Relaxed surfaces of Ag2HgGeS4 (Pna21)

Miller indices refer to the conventional cell with roughly a = 13.8 Å, b = 8.1 Å, c = 6.7 Å. A slab's termination, or an adsorbate's site, needn't be the most stable one. Unless it was free, the lattice is the bulk crystal's, which may come from another functional.

A (100) slab with H added as an adsorbate (8 Ag, 4 Ge, 1 H, 4 Hg and 16 S atoms), relaxed in RPBE with the first 22 atoms held:
33
Lattice="6.8084 0 0 0 8.2772 0 0 0 26.1492" pbc="T T F"
S 6.139 3.76 5.727
S 6.087 0.055 5.919
Hg 3.7 0.081 6.618
Ag 3.935 4.331 6.604
S 2.265 2.148 6.791
Ge 6.78 1.986 6.937
Ag 6.629 5.94 7
S 2.525 6.185 7.479
S 6.032 2.123 9.111
Ag 3.41 2.211 9.155
S 5.647 6.212 9.523
Ge 3.373 6.245 9.612
Hg 0.038 0.052 10.475
Ag 0.053 4.159 10.56
S 2.645 4.334 10.607
S 2.666 8.171 10.586
S 6.049 0.195 13.042
Ag 3.457 0.021 13.09
S 6.07 4.033 13.063
Hg 3.442 4.19 13.175
Ge 6.777 2.106 14.038
S 2.243 2.073 14.126
Ag 0.035 6.333 14.515
S 2.613 6.271 14.586
S 5.976 2.072 16.212
Ag 3.495 2.738 16.22
Ge 3.363 6.23 16.836
S 5.687 6.256 16.902
Hg 0.372 4.184 17.186
Ag 0.282 0.073 17.269
H 3.177 0.671 17.816
S 2.749 4.31 18.013
S 2.461 7.952 18.394

A (100) slab with H added as an adsorbate (8 Ag, 4 Ge, 1 H, 4 Hg and 16 S atoms), relaxed in RPBE with the first 22 atoms held:
33
Lattice="6.8084 0 0 0 8.2772 0 0 0 26.1492" pbc="T T F"
S 6.139 3.76 5.727
S 6.087 0.055 5.919
Hg 3.7 0.081 6.618
Ag 3.935 4.331 6.604
S 2.265 2.148 6.791
Ge 6.78 1.986 6.937
Ag 6.629 5.94 7
S 2.525 6.185 7.479
S 6.032 2.123 9.111
Ag 3.41 2.211 9.155
S 5.647 6.212 9.523
Ge 3.373 6.245 9.612
Hg 0.038 0.052 10.475
Ag 0.053 4.159 10.56
S 2.645 4.334 10.607
S 2.666 8.171 10.586
S 6.049 0.195 13.042
Ag 3.457 0.021 13.09
S 6.07 4.033 13.063
Hg 3.442 4.19 13.175
Ge 6.777 2.106 14.038
S 2.243 2.073 14.126
Ag 0.029 6.29 14.531
S 2.627 6.252 14.565
S 5.914 2.058 16.178
Ag 3.359 2.491 16.474
Ge 3.373 6.202 16.79
S 5.695 6.086 16.917
Ag 0.144 8.19 17.122
Hg 0.427 3.978 17.187
S 2.58 0.223 17.636
S 2.7 4.336 18.068
H 2.74 0.031 18.97

A (100) slab (8 Ag, 4 Ge, 4 Hg and 16 S atoms), relaxed in RPBE with the first 22 atoms held:
32
Lattice="6.8084 0 0 0 8.2772 0 0 0 26.1492" pbc="T T F"
S 6.139 3.76 5.727
S 6.087 0.055 5.919
Hg 3.7 0.081 6.618
Ag 3.935 4.331 6.604
S 2.265 2.148 6.791
Ge 6.78 1.986 6.937
Ag 6.629 5.94 7
S 2.525 6.185 7.479
S 6.032 2.123 9.111
Ag 3.41 2.211 9.155
S 5.647 6.212 9.523
Ge 3.373 6.245 9.612
Hg 0.038 0.052 10.475
Ag 0.053 4.159 10.56
S 2.645 4.334 10.607
S 2.666 8.171 10.586
S 6.049 0.195 13.042
Ag 3.457 0.021 13.09
S 6.07 4.033 13.063
Hg 3.442 4.19 13.175
Ge 6.777 2.106 14.038
S 2.243 2.073 14.126
S 2.626 6.259 14.541
Ag 0.005 6.355 14.507
S 5.926 2.052 16.165
Ag 3.213 1.77 16.633
Ge 3.368 6.109 16.717
S 5.656 6.307 16.863
Hg 0.283 4.254 17.025
Ag 0.553 0.236 17.05
S 2.67 4.175 17.717
S 2.728 7.876 17.939
